Relaxed crystal structures

Ba2SrAs4 (Fdd2), relaxed in r2SCAN+rVV10:
{"group": "Fdd2", "cell": {"a": 15.409, "b": 18.753, "c": 6.078}, "sites": [["Ba", "16b", -0.0008, 0.168, 0], ["Sr", "8a", 0, 0, 0.5172], ["As", "16b", 0.0819, 0, 0.0145], ["As", "16b", 0.0943, 0.3287, 0.9967]]}

Ba2NiH4 (Pnma), relaxed in r2SCAN+rVV10:
{"group": "Pnma", "cell": {"a": 7.838, "b": 5.574, "c": 9.848}, "sites": [["Ba", "4c", 0.6441, 0.25, 0.4007], ["Ba", "4c", 0.9868, 0.25, 0.6641], ["Ni", "4c", 0.2439, 0.25, 0.4197], ["H", "4c", 0.0421, 0.25, 0.3885], ["H", "4c", 0.3255, 0.25, 0.5696], ["H", "8d", 0.3181, 0.0128, 0.3448]]}

Ba2H3(OH) (P21/m), relaxed in r2SCAN+rVV10:
{"group": "P2_1/m", "cell": {"a": 6.811, "b": 4.103, "c": 7.877, "beta": 90.43}, "sites": [["Ba", "2e", 0.2452, 0.25, 0.1273], ["Ba", "2e", 0.7479, 0.25, 0.398], ["O", "2e", 0.5377, 0.25, 0.6849], ["H", "2e", 0.0415, 0.25, 0.8194], ["H", "2e", 0.1306, 0.25, 0.4323], ["H", "2e", 0.4724, 0.25, 0.7938], ["H", "2e", 0.6342, 0.25, 0.0675]]}

Ba2PtH4 (Pnma), relaxed in r2SCAN+rVV10:
{"group": "Pnma", "cell": {"a": 8.089, "b": 5.724, "c": 10.131}, "sites": [["Ba", "4c", 0.655, 0.25, 0.4035], ["Ba", "4c", 0.9766, 0.25, 0.6666], ["Pt", "4c", 0.2388, 0.25, 0.4302], ["H", "4c", 0.0468, 0.25, 0.365], ["H", "4c", 0.3659, 0.25, 0.5618], ["H", "8d", 0.3242, 1.0072, 0.3409]]}

Ba2PdC4 (I4/mmm), relaxed in r2SCAN:
{"group": "I4/mmm", "cell": {"a": 4.299, "c": 16.972}, "sites": [["Ba", "4e", 0, 0, 0.3588], ["Pd", "2a", 0, 0, 0], ["C", "4e", 0, 0, 0.1165], ["C", "4e", 0, 0, 0.1906]]}

Ba2SiH4 (Imm2), relaxed in r2SCAN+rVV10:
{"group": "Imm2", "cell": {"a": 13.38, "b": 4.56, "c": 4.34}, "sites": [["Ba", "4c", 0.3609, 0, 0], ["Si", "2a", 0, 0, 0.9366], ["H", "4c", 0.0859, 0, 0.1736], ["H", "4c", 0.2455, 0, 0.5068]]}

Ba2PtH4 (I4/mmm), relaxed in r2SCAN+rVV10:
{"group": "I4/mmm", "cell": {"a": 4.07, "c": 14.398}, "sites": [["Ba", "4e", 0, 0, 0.3618], ["Pt", "2a", 0, 0, 0], ["H", "4d", 0, 0.5, 0.25], ["H", "4e", 0, 0, 0.115]]}

Ba2PtH4 (Pmmn), relaxed in r2SCAN+rVV10:
{"group": "Pmmn", "origin": 1, "cell": {"a": 7.845, "b": 5.719, "c": 5.774}, "sites": [["Ba", "4f", 0.2518, 0, 0.7435], ["Pt", "2a", 0, 0, 0.2596], ["H", "4f", 0.2109, 0, 0.2272], ["H", "4e", 0, 0.2312, 0.4772]]}

Ba2PdH4 (P21/m), relaxed in r2SCAN+rVV10:
{"group": "P2_1/m", "cell": {"a": 7.894, "b": 5.661, "c": 5.5, "beta": 99.07}, "sites": [["Ba", "2e", 0.1103, 0.25, 0.7654], ["Ba", "2e", 0.5126, 0.25, 0.2839], ["Pd", "2e", 0.7342, 0.25, 0.8399], ["H", "2e", 0.4914, 0.25, 0.7805], ["H", "2e", 0.8398, 0.25, 0.1395], ["H", "4f", 0.7772, 1.0082, 0.647]]}

Ba2PdH4 (Pnma), relaxed in r2SCAN+rVV10:
{"group": "Pnma", "cell": {"a": 15.559, "b": 5.672, "c": 5.514}, "sites": [["Ba", "4c", 0.0064, 0.25, 0.7793], ["Ba", "4c", 0.3061, 0.25, 0.1432], ["Pd", "4c", 0.1168, 0.25, 0.2837], ["H", "4c", 0.9951, 0.25, 0.28], ["H", "4c", 0.1704, 0.25, 0.557], ["H", "8d", 0.1378, 0.0075, 0.0829]]}

Ba2PtH4 (Pnma), relaxed in r2SCAN+rVV10:
{"group": "Pnma", "cell": {"a": 15.835, "b": 5.651, "c": 5.562}, "sites": [["Ba", "4c", 0.0039, 0.25, 0.7746], ["Ba", "4c", 0.3088, 0.25, 0.1297], ["Pt", "4c", 0.1196, 0.25, 0.2857], ["H", "4c", 1.0041, 0.25, 0.2722], ["H", "4c", 0.165, 0.25, 0.5561], ["H", "8d", 0.137, 0.0185, 0.0825]]}

Ba2PtH4 (Pbcm), relaxed in r2SCAN:
{"group": "Pbcm", "cell": {"a": 7.69, "b": 8.366, "c": 8.02}, "sites": [["Ba", "4d", 0.0965, 0.8934, 0.25], ["Ba", "4c", 0.4256, 0.25, 0], ["Pt", "4d", 0.2901, 0.554, 0.25], ["H", "8e", 0.2644, 0.5605, 0.0446], ["H", "4d", 0.5187, 0.4891, 0.25], ["H", "4d", 0.1889, 0.2051, 0.25]]}

Ba2RuN4 (Pnma), relaxed in r2SCAN+rVV10:
{"group": "Pnma", "cell": {"a": 7.955, "b": 5.883, "c": 10.617}, "sites": [["Ba", "4c", 0.6617, 0.25, 0.4112], ["Ba", "4c", 0.9748, 0.25, 0.6889], ["Ru", "4c", 0.2335, 0.25, 0.4267], ["N", "4c", 0.0128, 0.25, 0.4053], ["N", "4c", 0.283, 0.25, 0.5895], ["N", "8d", 0.3232, 0.004, 0.3597]]}

Ba2PdH4 (P1), relaxed in r2SCAN+rVV10:
{"group": "P1", "cell": {"a": 8.141, "b": 8.211, "c": 14.942, "alpha": 90.39, "beta": 90.78, "gamma": 90.12}, "sites": [["Ba", "1a", 0, 0, 0], ["Ba", "1a", 0.0032, 0.4914, 0.9241], ["Ba", "1a", 0.2269, 0.1439, 0.2618], ["Ba", "1a", 0.2326, 0.6393, 0.1634], ["Ba", "1a", 0.2408, 0.6385, 0.6637], ["Ba", "1a", 0.2528, 0.1436, 0.7626], ["Ba", "1a", 0.4676, 0.4961, 0.4262], ["Ba", "1a", 0.4714, 0.9972, 0.504], ["Ba", "1a", 0.4964, 0.9879, 0.0049], ["Ba", "1a", 0.5032, 0.5046, 0.9277], ["Ba", "1a", 0.7244, 0.8528, 0.263], ["Ba", "1a", 0.7355, 0.3504, 0.165], ["Ba", "1a", 0.7436, 0.3522, 0.6649], ["Ba", "1a", 0.7488, 0.8538, 0.7628], ["Ba", "1a", 0.9681, 0.4999, 0.4238], ["Ba", "1a", 0.9753, 0.9917, 0.501], ["Pd", "1a", 0.2076, 0.2931, 0.5571], ["Pd", "1a", 0.2224, 0.7971, 0.3623], ["Pd", "1a", 0.2486, 0.7963, 0.8624], ["Pd", "1a", 0.2669, 0.2932, 0.0572], ["Pd", "1a", 0.7057, 0.1993, 0.3708], ["Pd", "1a", 0.7101, 0.6995, 0.5586], ["Pd", "1a", 0.7321, 0.1997, 0.8713], ["Pd", "1a", 0.772, 0.6994, 0.0597], ["H", "1a", 0.0197, 0.8165, 0.3362], ["H", "1a", 0.0467, 0.8099, 0.833], ["H", "1a", 0.0658, 0.3142, 0.1077], ["H", "1a", 0.0752, 0.339, 0.6405], ["H", "1a", 0.213, 0.4589, 0.3087], ["H", "1a", 0.2237, 0.9555, 0.62], ["H", "1a", 0.2248, 0.7294, 0.4799], ["H", "1a", 0.2317, 0.2349, 0.4469], ["H", "1a", 0.2412, 0.2329, 0.9469], ["H", "1a", 0.2467, 0.7289, 0.9798], ["H", "1a", 0.2473, 0.9559, 0.1195], ["H", "1a", 0.256, 0.459, 0.8097], ["H", "1a", 0.402, 0.3428, 0.1407], ["H", "1a", 0.4107, 0.3146, 0.6087], ["H", "1a", 0.4226, 0.8131, 0.3323], ["H", "1a", 0.4497, 0.8183, 0.8352], ["H", "1a", 0.5623, 0.1527, 0.2902], ["H", "1a", 0.5667, 0.6808, 0.1085], ["H", "1a", 0.5738, 0.6523, 0.6399], ["H", "1a", 0.5853, 0.1556, 0.7918], ["H", "1a", 0.7103, 0.5364, 0.3084], ["H", "1a", 0.7313, 0.0344, 0.6183], ["H", "1a", 0.7303, 0.759, 0.4486], ["H", "1a", 0.7359, 0.2583, 0.4808], ["H", "1a", 0.7436, 0.7593, 0.9502], ["H", "1a", 0.7515, 0.5375, 0.8094], ["H", "1a", 0.7554, 0.0332, 0.119], ["H", "1a", 0.7569, 0.259, 0.9817], ["H", "1a", 0.8984, 0.6472, 0.1457], ["H", "1a", 0.9005, 0.1762, 0.3157], ["H", "1a", 0.9101, 0.6745, 0.6106], ["H", "1a", 0.9257, 0.1705, 0.8171]]}

Ba2PdH4 (P21/c), relaxed in r2SCAN+rVV10:
{"group": "P2_1/c", "cell": {"a": 7.43, "b": 8.254, "c": 8.121, "beta": 85.91}, "sites": [["Ba", "4e", 0.0981, 0.8973, 0.2484], ["Ba", "4e", 0.4229, 0.2604, -0.0002], ["Pd", "4e", 0.6887, 0.0486, 0.2199], ["H", "4e", 0.8626, 0.1054, 0.0871], ["H", "4e", 0.7835, 0.0657, 0.4222], ["H", "4e", 0.4688, 0.9848, 0.2568], ["H", "4e", 0.1891, 0.2117, 0.2664]]}

Ba2PdH4 (I4/mmm), relaxed in r2SCAN+rVV10:
{"group": "I4/mmm", "cell": {"a": 4.059, "c": 14.772}, "sites": [["Ba", "4e", 0, 0, 0.3586], ["Pd", "2a", 0, 0, 0], ["H", "4d", 0, 0.5, 0.25], ["H", "4e", 0, 0, 0.113]]}
